Relaxed structures from a DFT study of these cases:
- a 2-atom Bi cluster on Ti(0001)
- a single Bi adatom on Ti(0001)
- a 3-atom Bi cluster on Ti(0001)
- a 4-atom Bi cluster on Ti(0001)
- a 5-atom Bi cluster on Ti(0001)
- a 6-atom Bi cluster on Ti(0001)

They can include metastable forms and reference structures, such as a clean host or a free molecule. Learned potentials proposed many of the starting structures, and made any amorphous part.

A slab (BiTi64, net moment 15.3 μB), relaxed in PBEsol with the first 32 atoms held:
65
Lattice="11.6044 0 0 5.8022 10.0497 0 0 0 25.1666" pbc="T T F"
Ti 0 0 1.982
Ti 2.901 0 1.982
Ti 5.802 0 1.982
Ti 8.703 0 1.982
Ti 1.45 2.512 1.982
Ti 4.352 2.512 1.982
Ti 7.253 2.512 1.982
Ti 10.154 2.512 1.982
Ti 2.901 5.025 1.982
Ti 5.802 5.025 1.982
Ti 8.703 5.025 1.982
Ti 11.604 5.025 1.982
Ti 4.352 7.537 1.982
Ti 7.253 7.537 1.982
Ti 10.154 7.537 1.982
Ti 13.055 7.537 1.982
Ti 2.901 1.675 4.273
Ti 5.802 1.675 4.273
Ti 8.703 1.675 4.273
Ti 11.604 1.675 4.273
Ti 4.352 4.187 4.273
Ti 7.253 4.187 4.273
Ti 10.154 4.187 4.273
Ti 13.055 4.187 4.273
Ti 5.802 6.7 4.273
Ti 8.703 6.7 4.273
Ti 11.604 6.7 4.273
Ti 14.506 6.7 4.273
Ti 7.253 9.212 4.273
Ti 10.154 9.212 4.273
Ti 13.055 9.212 4.273
Ti 15.956 9.212 4.273
Ti 10.156 2.446 6.628
Ti 4.357 2.537 6.586
Ti 7.383 2.58 6.591
Ti 12.927 2.581 6.588
Ti 8.647 5.102 6.649
Ti 11.667 5.103 6.65
Ti 4.353 7.498 6.625
Ti 8.712 9.981 6.61
Ti 11.597 9.988 6.613
Ti 0.081 0.049 6.699
Ti 8.628 0.05 6.697
Ti 2.939 4.939 6.721
Ti 5.771 4.944 6.719
Ti 10.159 7.539 6.669
Ti 7.216 7.571 6.671
Ti 13.094 7.57 6.67
Ti 2.766 1.701 8.624
Ti 5.942 1.703 8.634
Ti 10.158 4.205 8.693
Ti 15.96 9.171 8.73
Ti 5.787 6.686 8.79
Ti 11.611 6.748 8.818
Ti 14.527 6.683 8.788
Ti 8.703 6.751 8.813
Ti 8.752 1.711 8.868
Ti 11.563 1.712 8.867
Ti 7.3 4.17 8.856
Ti 13.013 4.169 8.857
Ti 7.303 9.229 8.892
Ti 13.015 9.228 8.887
Ti 10.157 9.29 8.851
Ti 4.356 4.003 8.952
Bi 4.343 1.43 10.932

A slab (BiTi64, net moment 15.4 μB), relaxed in PBEsol with the first 32 atoms held:
65
Lattice="11.6044 0 0 5.8022 10.0497 0 0 0 25.1666" pbc="T T F"
Ti 0 0 1.982
Ti 2.901 0 1.982
Ti 5.802 0 1.982
Ti 8.703 0 1.982
Ti 1.45 2.512 1.982
Ti 4.352 2.512 1.982
Ti 7.253 2.512 1.982
Ti 10.154 2.512 1.982
Ti 2.901 5.025 1.982
Ti 5.802 5.025 1.982
Ti 8.703 5.025 1.982
Ti 11.604 5.025 1.982
Ti 4.352 7.537 1.982
Ti 7.253 7.537 1.982
Ti 10.154 7.537 1.982
Ti 13.055 7.537 1.982
Ti 2.901 1.675 4.273
Ti 5.802 1.675 4.273
Ti 8.703 1.675 4.273
Ti 11.604 1.675 4.273
Ti 4.352 4.187 4.273
Ti 7.253 4.187 4.273
Ti 10.154 4.187 4.273
Ti 13.055 4.187 4.273
Ti 5.802 6.7 4.273
Ti 8.703 6.7 4.273
Ti 11.604 6.7 4.273
Ti 14.506 6.7 4.273
Ti 7.253 9.212 4.273
Ti 10.154 9.212 4.273
Ti 13.055 9.212 4.273
Ti 15.956 9.212 4.273
Ti 5.801 0.005 6.616
Ti 1.482 2.504 6.599
Ti 10.123 2.504 6.6
Ti 5.803 4.923 6.641
Ti 3 5.084 6.611
Ti 8.608 5.083 6.612
Ti 11.604 5.058 6.602
Ti 7.343 7.588 6.639
Ti 15.865 7.589 6.638
Ti 5.803 9.927 6.604
Ti 2.857 0.066 6.714
Ti 8.746 0.068 6.711
Ti 4.28 2.511 6.713
Ti 7.324 2.511 6.712
Ti 10.189 7.478 6.708
Ti 13.021 7.476 6.709
Ti 11.603 1.592 8.668
Ti 10.094 4.225 8.69
Ti 13.116 4.228 8.687
Ti 5.801 6.7 8.664
Ti 5.801 1.65 8.768
Ti 7.25 4.208 8.849
Ti 8.683 6.696 8.848
Ti 10.175 9.229 8.761
Ti 13.032 9.228 8.759
Ti 4.352 4.207 8.85
Ti 11.603 6.595 8.943
Ti 14.524 6.695 8.851
Ti 7.233 9.195 8.854
Ti 15.972 9.195 8.851
Ti 2.796 1.735 8.95
Ti 8.805 1.734 8.95
Bi 11.615 3.31 10.937

A slab (BiTi64, net moment 2.7 μB), relaxed in r2SCAN+rVV10 with the first 32 atoms held:
65
Lattice="11.712 0 0 5.856 10.1429 0 0 0 25.4" pbc="T T F"
Ti 0 0 2
Ti 2.928 0 2
Ti 5.856 0 2
Ti 8.784 0 2
Ti 1.464 2.535 2
Ti 4.392 2.535 2
Ti 7.32 2.535 2
Ti 10.248 2.535 2
Ti 2.928 5.072 2
Ti 5.856 5.072 2
Ti 8.784 5.072 2
Ti 11.712 5.072 2
Ti 4.392 7.607 2
Ti 7.32 7.607 2
Ti 10.248 7.607 2
Ti 13.176 7.607 2
Ti 2.928 1.691 4.313
Ti 5.856 1.691 4.313
Ti 8.784 1.691 4.313
Ti 11.712 1.691 4.313
Ti 4.392 4.226 4.313
Ti 7.32 4.226 4.313
Ti 10.248 4.226 4.313
Ti 13.176 4.226 4.313
Ti 5.856 6.762 4.313
Ti 8.784 6.762 4.313
Ti 11.712 6.762 4.313
Ti 14.64 6.762 4.313
Ti 7.32 9.297 4.313
Ti 10.248 9.297 4.313
Ti 13.176 9.297 4.313
Ti 16.104 9.297 4.313
Ti 4.394 2.544 6.706
Ti 7.382 2.555 6.724
Ti 13.111 2.557 6.722
Ti 8.795 10.101 6.741
Ti 11.7 10.104 6.743
Ti 0.024 0.025 6.791
Ti 8.762 0.025 6.791
Ti 10.247 2.536 6.776
Ti 2.966 5.014 6.823
Ti 5.817 5.017 6.823
Ti 8.769 5.11 6.771
Ti 11.727 5.11 6.772
Ti 4.392 7.606 6.767
Ti 7.288 7.596 6.787
Ti 10.249 7.629 6.814
Ti 13.207 7.595 6.786
Ti 2.839 1.707 8.849
Ti 5.944 1.707 8.858
Ti 10.248 4.263 8.942
Ti 8.804 1.703 8.993
Ti 11.691 1.703 8.991
Ti 7.345 4.216 8.977
Ti 13.151 4.215 8.979
Ti 5.835 6.72 8.977
Ti 14.661 6.718 8.975
Ti 8.774 6.805 8.99
Ti 11.723 6.804 8.992
Ti 7.325 9.298 8.989
Ti 13.171 9.296 8.985
Ti 16.105 9.292 8.955
Ti 4.392 4.061 9.117
Ti 10.248 9.411 9.06
Bi 4.381 1.587 11.19

A slab (BiTi64, net moment 4.1 μB), relaxed in RPBE with the first 32 atoms held:
65
Lattice="11.8676 0 0 5.9338 10.2777 0 0 0 25.7376" pbc="T T F"
Ti 0 0 2.027
Ti 2.967 0 2.027
Ti 5.934 0 2.027
Ti 8.9 0 2.027
Ti 1.483 2.569 2.027
Ti 4.451 2.569 2.027
Ti 7.418 2.569 2.027
Ti 10.384 2.569 2.027
Ti 2.967 5.139 2.027
Ti 5.934 5.139 2.027
Ti 8.9 5.139 2.027
Ti 11.867 5.139 2.027
Ti 4.451 7.708 2.027
Ti 7.418 7.708 2.027
Ti 10.384 7.708 2.027
Ti 13.351 7.708 2.027
Ti 2.967 1.713 4.37
Ti 5.934 1.713 4.37
Ti 8.9 1.713 4.37
Ti 11.867 1.713 4.37
Ti 4.451 4.282 4.37
Ti 7.418 4.282 4.37
Ti 10.384 4.282 4.37
Ti 13.351 4.282 4.37
Ti 5.934 6.852 4.37
Ti 8.9 6.852 4.37
Ti 11.867 6.852 4.37
Ti 14.835 6.852 4.37
Ti 7.418 9.421 4.37
Ti 10.384 9.421 4.37
Ti 13.351 9.421 4.37
Ti 16.318 9.421 4.37
Ti 0.047 0.024 6.838
Ti 8.856 0.024 6.837
Ti 10.384 2.538 6.824
Ti 4.452 2.597 6.752
Ti 7.496 2.594 6.762
Ti 13.272 2.595 6.762
Ti 8.878 5.171 6.824
Ti 11.892 5.171 6.824
Ti 4.45 7.689 6.812
Ti 7.393 7.707 6.835
Ti 10.385 7.729 6.847
Ti 13.375 7.707 6.835
Ti 8.917 10.219 6.791
Ti 11.851 10.221 6.791
Ti 3.002 5.074 6.869
Ti 5.899 5.076 6.869
Ti 2.894 1.727 8.899
Ti 6.007 1.727 8.902
Ti 8.911 1.723 9.045
Ti 11.858 1.723 9.046
Ti 7.436 4.26 9.046
Ti 10.385 4.299 8.995
Ti 13.332 4.26 9.047
Ti 5.917 6.823 9.022
Ti 14.852 6.823 9.022
Ti 8.9 6.88 9.034
Ti 11.87 6.88 9.034
Ti 16.319 9.408 8.989
Ti 7.436 9.423 9.059
Ti 13.334 9.423 9.057
Ti 10.384 9.504 9.108
Ti 4.451 4.135 9.163
Bi 4.446 1.613 11.29

A slab (Bi2Ti64, net moment 15 μB), relaxed in PBEsol with the first 32 atoms held:
66
Lattice="11.6044 0 0 5.8022 10.0497 0 0 0 25.1666" pbc="T T F"
Ti 0 0 1.982
Ti 2.901 0 1.982
Ti 5.802 0 1.982
Ti 8.703 0 1.982
Ti 1.45 2.512 1.982
Ti 4.352 2.512 1.982
Ti 7.253 2.512 1.982
Ti 10.154 2.512 1.982
Ti 2.901 5.025 1.982
Ti 5.802 5.025 1.982
Ti 8.703 5.025 1.982
Ti 11.604 5.025 1.982
Ti 4.352 7.537 1.982
Ti 7.253 7.537 1.982
Ti 10.154 7.537 1.982
Ti 13.055 7.537 1.982
Ti 2.901 1.675 4.273
Ti 5.802 1.675 4.273
Ti 8.703 1.675 4.273
Ti 11.604 1.675 4.273
Ti 4.352 4.187 4.273
Ti 7.253 4.187 4.273
Ti 10.154 4.187 4.273
Ti 13.055 4.187 4.273
Ti 5.802 6.7 4.273
Ti 8.703 6.7 4.273
Ti 11.604 6.7 4.273
Ti 14.506 6.7 4.273
Ti 7.253 9.212 4.273
Ti 10.154 9.212 4.273
Ti 13.055 9.212 4.273
Ti 15.956 9.212 4.273
Ti 3.022 0.07 6.584
Ti 11.471 0.06 6.601
Ti 4.229 2.597 6.587
Ti 7.418 2.608 6.557
Ti 7.237 7.391 6.601
Ti 11.615 9.901 6.587
Ti 8.573 0.021 6.718
Ti 1.406 2.388 6.68
Ti 10.236 2.511 6.664
Ti 5.755 4.904 6.718
Ti 2.962 5.036 6.702
Ti 11.64 5.045 6.651
Ti 8.746 5.097 6.665
Ti 4.388 7.558 6.663
Ti 10.023 7.562 6.68
Ti 13.096 7.585 6.701
Ti 5.876 1.717 8.481
Ti 7.2 9.181 8.56
Ti 8.732 1.718 8.828
Ti 13.069 4.121 8.762
Ti 7.305 4.191 8.827
Ti 10.158 4.189 8.786
Ti 5.755 6.653 8.813
Ti 11.554 6.744 8.76
Ti 14.505 6.699 8.817
Ti 15.892 9.194 8.813
Ti 2.919 1.613 8.886
Ti 11.607 1.585 8.935
Ti 8.627 6.747 8.935
Ti 10.107 9.258 8.886
Ti 4.344 4.048 8.977
Ti 12.93 9.273 8.976
Bi 5.075 1.253 11.047
Bi 8.037 9.667 11.106

A slab (Bi2Ti64, net moment 14.9 μB), relaxed in PBEsol with the first 32 atoms held:
66
Lattice="11.6044 0 0 5.8022 10.0497 0 0 0 25.1666" pbc="T T F"
Ti 0 0 1.982
Ti 2.901 0 1.982
Ti 5.802 0 1.982
Ti 8.703 0 1.982
Ti 1.45 2.512 1.982
Ti 4.352 2.512 1.982
Ti 7.253 2.512 1.982
Ti 10.154 2.512 1.982
Ti 2.901 5.025 1.982
Ti 5.802 5.025 1.982
Ti 8.703 5.025 1.982
Ti 11.604 5.025 1.982
Ti 4.352 7.537 1.982
Ti 7.253 7.537 1.982
Ti 10.154 7.537 1.982
Ti 13.055 7.537 1.982
Ti 2.901 1.675 4.273
Ti 5.802 1.675 4.273
Ti 8.703 1.675 4.273
Ti 11.604 1.675 4.273
Ti 4.352 4.187 4.273
Ti 7.253 4.187 4.273
Ti 10.154 4.187 4.273
Ti 13.055 4.187 4.273
Ti 5.802 6.7 4.273
Ti 8.703 6.7 4.273
Ti 11.604 6.7 4.273
Ti 14.506 6.7 4.273
Ti 7.253 9.212 4.273
Ti 10.154 9.212 4.273
Ti 13.055 9.212 4.273
Ti 15.956 9.212 4.273
Ti 10.149 2.374 6.604
Ti 2.916 4.883 6.577
Ti 8.577 5.074 6.598
Ti 11.722 5.096 6.584
Ti 4.521 7.638 6.555
Ti 12.93 7.619 6.588
Ti 2.944 0.015 6.653
Ti 5.863 0.018 6.69
Ti 11.636 0.075 6.658
Ti 7.289 2.53 6.662
Ti 12.931 2.522 6.673
Ti 4.393 2.566 6.704
Ti 5.671 5.048 6.72
Ti 10.116 7.41 6.685
Ti 7.338 7.521 6.661
Ti 14.464 9.924 6.722
Ti 14.576 6.748 8.475
Ti 10.1 4.16 8.568
Ti 8.662 1.633 8.813
Ti 2.855 1.718 8.764
Ti 5.8 1.671 8.814
Ti 7.187 4.167 8.808
Ti 5.826 6.749 8.829
Ti 10.183 9.145 8.762
Ti 7.251 9.212 8.774
Ti 16.018 9.219 8.837
Ti 11.531 1.717 8.937
Ti 13.019 4.223 8.864
Ti 8.711 6.605 8.931
Ti 11.63 6.622 8.901
Ti 4.221 4.257 8.988
Ti 13.031 9.08 8.966
Bi 13.843 6.2 11.038
Bi 10.999 4.573 11.107

A slab (Bi2Ti64, net moment 15 μB), relaxed in PBEsol with the first 32 atoms held:
66
Lattice="11.6044 0 0 5.8022 10.0497 0 0 0 25.1666" pbc="T T F"
Ti 0 0 1.982
Ti 2.901 0 1.982
Ti 5.802 0 1.982
Ti 8.703 0 1.982
Ti 1.45 2.512 1.982
Ti 4.352 2.512 1.982
Ti 7.253 2.512 1.982
Ti 10.154 2.512 1.982
Ti 2.901 5.025 1.982
Ti 5.802 5.025 1.982
Ti 8.703 5.025 1.982
Ti 11.604 5.025 1.982
Ti 4.352 7.537 1.982
Ti 7.253 7.537 1.982
Ti 10.154 7.537 1.982
Ti 13.055 7.537 1.982
Ti 2.901 1.675 4.273
Ti 5.802 1.675 4.273
Ti 8.703 1.675 4.273
Ti 11.604 1.675 4.273
Ti 4.352 4.187 4.273
Ti 7.253 4.187 4.273
Ti 10.154 4.187 4.273
Ti 13.055 4.187 4.273
Ti 5.802 6.7 4.273
Ti 8.703 6.7 4.273
Ti 11.604 6.7 4.273
Ti 14.506 6.7 4.273
Ti 7.253 9.212 4.273
Ti 10.154 9.212 4.273
Ti 13.055 9.212 4.273
Ti 15.956 9.212 4.273
Ti 1.44 2.353 6.61
Ti 7.149 2.584 6.605
Ti 10.267 2.582 6.592
Ti 8.642 4.953 6.649
Ti 3.072 5.109 6.565
Ti 11.519 5.111 6.565
Ti 14.477 9.909 6.584
Ti 2.943 0.033 6.663
Ti 5.832 0.03 6.663
Ti 11.456 0.054 6.708
Ti 4.221 2.531 6.728
Ti 5.875 5.003 6.664
Ti 13.018 7.422 6.697
Ti 10.221 7.531 6.73
Ti 7.289 7.568 6.659
Ti 15.988 7.617 6.656
Ti 13.136 4.209 8.494
Ti 8.662 1.603 8.563
Ti 5.778 1.675 8.82
Ti 4.399 4.228 8.842
Ti 10.174 4.215 8.82
Ti 8.704 6.646 8.794
Ti 5.795 6.696 8.77
Ti 14.555 6.69 8.826
Ti 12.993 9.148 8.797
Ti 10.134 9.24 8.808
Ti 7.201 9.29 8.751
Ti 2.767 1.69 8.945
Ti 7.286 4.11 8.936
Ti 15.865 9.247 8.924
Ti 11.502 1.762 8.961
Ti 11.642 6.559 8.989
Bi 12.172 4.038 11.048
Bi 9.272 2.501 11.081

A slab (Bi2Ti64, net moment 3.2 μB), relaxed in r2SCAN+rVV10 with the first 32 atoms held:
66
Lattice="11.712 0 0 5.856 10.1429 0 0 0 25.4" pbc="T T F"
Ti 0 0 2
Ti 2.928 0 2
Ti 5.856 0 2
Ti 8.784 0 2
Ti 1.464 2.535 2
Ti 4.392 2.535 2
Ti 7.32 2.535 2
Ti 10.248 2.535 2
Ti 2.928 5.072 2
Ti 5.856 5.072 2
Ti 8.784 5.072 2
Ti 11.712 5.072 2
Ti 4.392 7.607 2
Ti 7.32 7.607 2
Ti 10.248 7.607 2
Ti 13.176 7.607 2
Ti 2.928 1.691 4.313
Ti 5.856 1.691 4.313
Ti 8.784 1.691 4.313
Ti 11.712 1.691 4.313
Ti 4.392 4.226 4.313
Ti 7.32 4.226 4.313
Ti 10.248 4.226 4.313
Ti 13.176 4.226 4.313
Ti 5.856 6.762 4.313
Ti 8.784 6.762 4.313
Ti 11.712 6.762 4.313
Ti 14.64 6.762 4.313
Ti 7.32 9.297 4.313
Ti 10.248 9.297 4.313
Ti 13.176 9.297 4.313
Ti 16.104 9.297 4.313
Ti 2.945 4.876 6.65
Ti 11.917 5.19 6.647
Ti 10.243 2.363 6.652
Ti 8.632 5.154 6.653
Ti 4.534 7.688 6.657
Ti 13.014 7.719 6.651
Ti 0.037 0.042 6.816
Ti 5.909 0.029 6.784
Ti 4.442 2.564 6.786
Ti 7.393 2.577 6.779
Ti 13.026 2.605 6.8
Ti 5.746 5.081 6.832
Ti 10.234 7.442 6.801
Ti 7.379 7.62 6.815
Ti 14.594 10.039 6.834
Ti 8.779 10.142 6.755
Ti 10.253 4.229 8.512
Ti 14.635 6.759 8.519
Ti 2.876 1.745 8.903
Ti 10.27 9.228 8.902
Ti 5.894 1.709 8.967
Ti 8.781 1.682 9.011
Ti 7.311 4.227 9.004
Ti 5.848 6.771 9.013
Ti 7.323 9.298 8.997
Ti 16.105 9.278 9.015
Ti 11.643 1.766 9.094
Ti 4.287 4.305 9.11
Ti 13.115 4.298 9.136
Ti 8.816 6.663 9.097
Ti 11.742 6.672 9.139
Ti 13.189 9.164 9.114
Bi 14.25 6.543 11.147
Bi 10.438 4.321 11.151

A slab (Bi2Ti64, net moment 6 μB), relaxed in RPBE with the first 32 atoms held:
66
Lattice="11.8676 0 0 5.9338 10.2777 0 0 0 25.7376" pbc="T T F"
Ti 0 0 2.027
Ti 2.967 0 2.027
Ti 5.934 0 2.027
Ti 8.9 0 2.027
Ti 1.483 2.569 2.027
Ti 4.451 2.569 2.027
Ti 7.418 2.569 2.027
Ti 10.384 2.569 2.027
Ti 2.967 5.139 2.027
Ti 5.934 5.139 2.027
Ti 8.9 5.139 2.027
Ti 11.867 5.139 2.027
Ti 4.451 7.708 2.027
Ti 7.418 7.708 2.027
Ti 10.384 7.708 2.027
Ti 13.351 7.708 2.027
Ti 2.967 1.713 4.37
Ti 5.934 1.713 4.37
Ti 8.9 1.713 4.37
Ti 11.867 1.713 4.37
Ti 4.451 4.282 4.37
Ti 7.418 4.282 4.37
Ti 10.384 4.282 4.37
Ti 13.351 4.282 4.37
Ti 5.934 6.852 4.37
Ti 8.9 6.852 4.37
Ti 11.867 6.852 4.37
Ti 14.835 6.852 4.37
Ti 7.418 9.421 4.37
Ti 10.384 9.421 4.37
Ti 13.351 9.421 4.37
Ti 16.318 9.421 4.37
Ti 2.983 4.999 6.742
Ti 11.999 5.219 6.747
Ti 4.585 7.79 6.738
Ti 2.985 0.006 6.822
Ti 5.98 0.014 6.848
Ti 11.893 0.055 6.838
Ti 10.383 2.443 6.768
Ti 7.454 2.591 6.816
Ti 13.239 2.594 6.842
Ti 8.785 5.197 6.766
Ti 7.475 7.701 6.835
Ti 13.229 7.793 6.756
Ti 4.48 2.61 6.853
Ti 5.83 5.151 6.87
Ti 10.357 7.59 6.855
Ti 14.794 10.186 6.87
Ti 14.871 6.873 8.719
Ti 10.361 4.272 8.784
Ti 2.929 1.75 8.989
Ti 5.947 1.722 9.023
Ti 8.867 1.69 9.033
Ti 7.368 4.265 9.031
Ti 5.948 6.88 9.048
Ti 7.416 9.417 9.017
Ti 10.407 9.367 8.988
Ti 16.351 9.428 9.047
Ti 11.814 1.755 9.137
Ti 13.319 4.328 9.097
Ti 8.904 6.784 9.131
Ti 11.9 6.774 9.131
Ti 13.351 9.322 9.146
Ti 4.354 4.348 9.161
Bi 14.185 6.33 11.334
Bi 11.208 4.648 11.379

A slab (Bi3Ti64, net moment 12.7 μB), relaxed in PBEsol with the first 32 atoms held:
67
Lattice="11.6044 0 0 5.8022 10.0497 0 0 0 25.1666" pbc="T T F"
Ti 0 0 1.982
Ti 2.901 0 1.982
Ti 5.802 0 1.982
Ti 8.703 0 1.982
Ti 1.45 2.512 1.982
Ti 4.352 2.512 1.982
Ti 7.253 2.512 1.982
Ti 10.154 2.512 1.982
Ti 2.901 5.025 1.982
Ti 5.802 5.025 1.982
Ti 8.703 5.025 1.982
Ti 11.604 5.025 1.982
Ti 4.352 7.537 1.982
Ti 7.253 7.537 1.982
Ti 10.154 7.537 1.982
Ti 13.055 7.537 1.982
Ti 2.901 1.675 4.273
Ti 5.802 1.675 4.273
Ti 8.703 1.675 4.273
Ti 11.604 1.675 4.273
Ti 4.352 4.187 4.273
Ti 7.253 4.187 4.273
Ti 10.154 4.187 4.273
Ti 13.055 4.187 4.273
Ti 5.802 6.7 4.273
Ti 8.703 6.7 4.273
Ti 11.604 6.7 4.273
Ti 14.506 6.7 4.273
Ti 7.253 9.212 4.273
Ti 10.154 9.212 4.273
Ti 13.055 9.212 4.273
Ti 15.956 9.212 4.273
Ti 11.451 0.045 6.571
Ti 3.03 0.106 6.587
Ti 4.197 2.602 6.64
Ti 7.367 2.624 6.571
Ti 11.645 4.872 6.572
Ti 7.254 7.358 6.64
Ti 10 7.597 6.586
Ti 13.212 7.629 6.642
Ti 11.632 9.887 6.587
Ti 8.563 0.085 6.709
Ti 1.448 2.35 6.708
Ti 10.155 2.514 6.662
Ti 5.752 4.971 6.712
Ti 8.847 5.105 6.708
Ti 14.486 5.096 6.711
Ti 4.426 7.522 6.71
Ti 5.844 1.708 8.517
Ti 11.613 6.649 8.519
Ti 7.202 9.231 8.517
Ti 13.099 4.087 8.795
Ti 7.319 4.275 8.794
Ti 10.153 9.212 8.836
Ti 15.846 9.224 8.794
Ti 11.579 1.607 8.87
Ti 8.657 1.732 8.869
Ti 4.332 4.145 8.901
Ti 10.226 4.201 8.87
Ti 5.845 6.702 8.899
Ti 14.483 6.737 8.899
Ti 2.94 1.557 9.03
Ti 8.786 6.794 9.031
Ti 12.933 9.238 9.032
Bi 5.326 0.913 11.087
Bi 11.173 7.492 11.088
Bi 8.15 9.189 11.087

A slab (Bi3Ti64, net moment 6 μB), relaxed in r2SCAN+rVV10 with the first 32 atoms held:
67
Lattice="11.712 0 0 5.856 10.1429 0 0 0 25.4" pbc="T T F"
Ti 0 0 2
Ti 2.928 0 2
Ti 5.856 0 2
Ti 8.784 0 2
Ti 1.464 2.535 2
Ti 4.392 2.535 2
Ti 7.32 2.535 2
Ti 10.248 2.535 2
Ti 2.928 5.072 2
Ti 5.856 5.072 2
Ti 8.784 5.072 2
Ti 11.712 5.072 2
Ti 4.392 7.607 2
Ti 7.32 7.607 2
Ti 10.248 7.607 2
Ti 13.176 7.607 2
Ti 2.928 1.691 4.313
Ti 5.856 1.691 4.313
Ti 8.784 1.691 4.313
Ti 11.712 1.691 4.313
Ti 4.392 4.226 4.313
Ti 7.32 4.226 4.313
Ti 10.248 4.226 4.313
Ti 13.176 4.226 4.313
Ti 5.856 6.762 4.313
Ti 8.784 6.762 4.313
Ti 11.712 6.762 4.313
Ti 14.64 6.762 4.313
Ti 7.32 9.297 4.313
Ti 10.248 9.297 4.313
Ti 13.176 9.297 4.313
Ti 16.104 9.297 4.313
Ti 3.111 0.125 6.675
Ti 11.576 0.057 6.671
Ti 4.252 2.633 6.682
Ti 7.437 2.625 6.673
Ti 11.731 4.925 6.672
Ti 7.305 7.437 6.681
Ti 10.048 7.703 6.674
Ti 13.331 7.679 6.681
Ti 11.728 9.922 6.675
Ti 8.651 0.063 6.841
Ti 1.476 2.389 6.842
Ti 10.248 2.535 6.823
Ti 5.823 5.015 6.818
Ti 14.608 5.128 6.818
Ti 8.905 5.154 6.841
Ti 4.457 7.606 6.819
Ti 5.86 1.676 8.579
Ti 11.697 6.765 8.577
Ti 7.33 9.309 8.577
Ti 11.712 1.623 9.05
Ti 8.727 1.723 9.05
Ti 4.39 4.172 9.036
Ti 13.199 4.168 8.978
Ti 7.359 4.276 8.978
Ti 10.306 4.259 9.05
Ti 5.906 6.786 9.037
Ti 14.592 6.79 9.037
Ti 16.042 9.307 8.976
Ti 10.247 9.298 9.125
Ti 2.991 1.568 9.174
Ti 8.858 6.877 9.172
Ti 13.038 9.305 9.172
Bi 5.528 1.194 11.197
Bi 11.45 7.286 11.197
Bi 7.907 9.262 11.196

A slab (Bi3Ti64, net moment 7.6 μB), relaxed in RPBE with the first 32 atoms held:
67
Lattice="11.8676 0 0 5.9338 10.2777 0 0 0 25.7376" pbc="T T F"
Ti 0 0 2.027
Ti 2.967 0 2.027
Ti 5.934 0 2.027
Ti 8.9 0 2.027
Ti 1.483 2.569 2.027
Ti 4.451 2.569 2.027
Ti 7.418 2.569 2.027
Ti 10.384 2.569 2.027
Ti 2.967 5.139 2.027
Ti 5.934 5.139 2.027
Ti 8.9 5.139 2.027
Ti 11.867 5.139 2.027
Ti 4.451 7.708 2.027
Ti 7.418 7.708 2.027
Ti 10.384 7.708 2.027
Ti 13.351 7.708 2.027
Ti 2.967 1.713 4.37
Ti 5.934 1.713 4.37
Ti 8.9 1.713 4.37
Ti 11.867 1.713 4.37
Ti 4.451 4.282 4.37
Ti 7.418 4.282 4.37
Ti 10.384 4.282 4.37
Ti 13.351 4.282 4.37
Ti 5.934 6.852 4.37
Ti 8.9 6.852 4.37
Ti 11.867 6.852 4.37
Ti 14.835 6.852 4.37
Ti 7.418 9.421 4.37
Ti 10.384 9.421 4.37
Ti 13.351 9.421 4.37
Ti 16.318 9.421 4.37
Ti 11.73 0.049 6.749
Ti 7.529 2.663 6.75
Ti 11.894 4.995 6.749
Ti 3.117 0.114 6.751
Ti 10.384 2.569 6.835
Ti 4.309 2.656 6.787
Ti 7.413 7.542 6.787
Ti 10.21 7.781 6.751
Ti 13.497 7.786 6.787
Ti 11.892 10.09 6.751
Ti 8.773 0.066 6.882
Ti 1.49 2.424 6.882
Ti 5.895 5.094 6.853
Ti 9.024 5.216 6.882
Ti 14.816 5.195 6.853
Ti 4.509 7.697 6.853
Ti 5.959 1.707 8.735
Ti 11.85 6.833 8.734
Ti 7.409 9.445 8.734
Ti 13.399 4.208 9.019
Ti 7.458 4.36 9.018
Ti 16.231 9.417 9.019
Ti 11.845 1.661 9.087
Ti 8.868 1.758 9.087
Ti 4.442 4.259 9.088
Ti 10.441 4.288 9.088
Ti 5.958 6.855 9.087
Ti 14.819 6.87 9.088
Ti 10.384 9.421 9.086
Ti 3.02 1.606 9.232
Ti 8.966 6.951 9.232
Ti 13.232 9.428 9.232
Bi 5.51 0.976 11.358
Bi 11.441 7.585 11.358
Bi 8.266 9.423 11.358

A slab (Bi4Ti64, net moment 12.2 μB), relaxed in PBEsol with the first 32 atoms held:
68
Lattice="11.6044 0 0 5.8022 10.0497 0 0 0 25.1666" pbc="T T F"
Ti 0 0 1.982
Ti 2.901 0 1.982
Ti 5.802 0 1.982
Ti 8.703 0 1.982
Ti 1.45 2.512 1.982
Ti 4.352 2.512 1.982
Ti 7.253 2.512 1.982
Ti 10.154 2.512 1.982
Ti 2.901 5.025 1.982
Ti 5.802 5.025 1.982
Ti 8.703 5.025 1.982
Ti 11.604 5.025 1.982
Ti 4.352 7.537 1.982
Ti 7.253 7.537 1.982
Ti 10.154 7.537 1.982
Ti 13.055 7.537 1.982
Ti 2.901 1.675 4.273
Ti 5.802 1.675 4.273
Ti 8.703 1.675 4.273
Ti 11.604 1.675 4.273
Ti 4.352 4.187 4.273
Ti 7.253 4.187 4.273
Ti 10.154 4.187 4.273
Ti 13.055 4.187 4.273
Ti 5.802 6.7 4.273
Ti 8.703 6.7 4.273
Ti 11.604 6.7 4.273
Ti 14.506 6.7 4.273
Ti 7.253 9.212 4.273
Ti 10.154 9.212 4.273
Ti 13.055 9.212 4.273
Ti 15.956 9.212 4.273
Ti 10.143 2.558 6.529
Ti 2.769 0.05 6.59
Ti 6.003 0.113 6.638
Ti 4.329 2.348 6.57
Ti 1.535 2.594 6.618
Ti 7.035 2.68 6.594
Ti 14.331 5.107 6.632
Ti 5.947 5.191 6.565
Ti 10.2 7.386 6.564
Ti 14.566 9.941 6.602
Ti 8.727 4.915 6.708
Ti 11.573 4.899 6.74
Ti 4.332 7.469 6.716
Ti 7.365 7.635 6.718
Ti 13.002 7.614 6.728
Ti 5.81 9.929 6.702
Ti 8.497 1.729 8.502
Ti 4.416 4.247 8.47
Ti 10.203 9.153 8.502
Ti 11.539 1.703 8.686
Ti 11.625 6.621 8.832
Ti 8.78 6.683 8.823
Ti 5.872 6.787 8.83
Ti 2.909 1.674 8.851
Ti 7.143 4.226 8.924
Ti 14.488 6.686 8.883
Ti 15.929 9.25 8.898
Ti 13.087 9.324 8.944
Ti 5.667 1.729 9.014
Ti 10.106 4.02 8.967
Ti 13.082 4.079 9.018
Ti 7.353 9.305 9.04
Bi 9.427 1.485 11.009
Bi 3.976 3.507 11.058
Bi 9.809 9.959 11.075
Bi 1.145 1.692 11.236
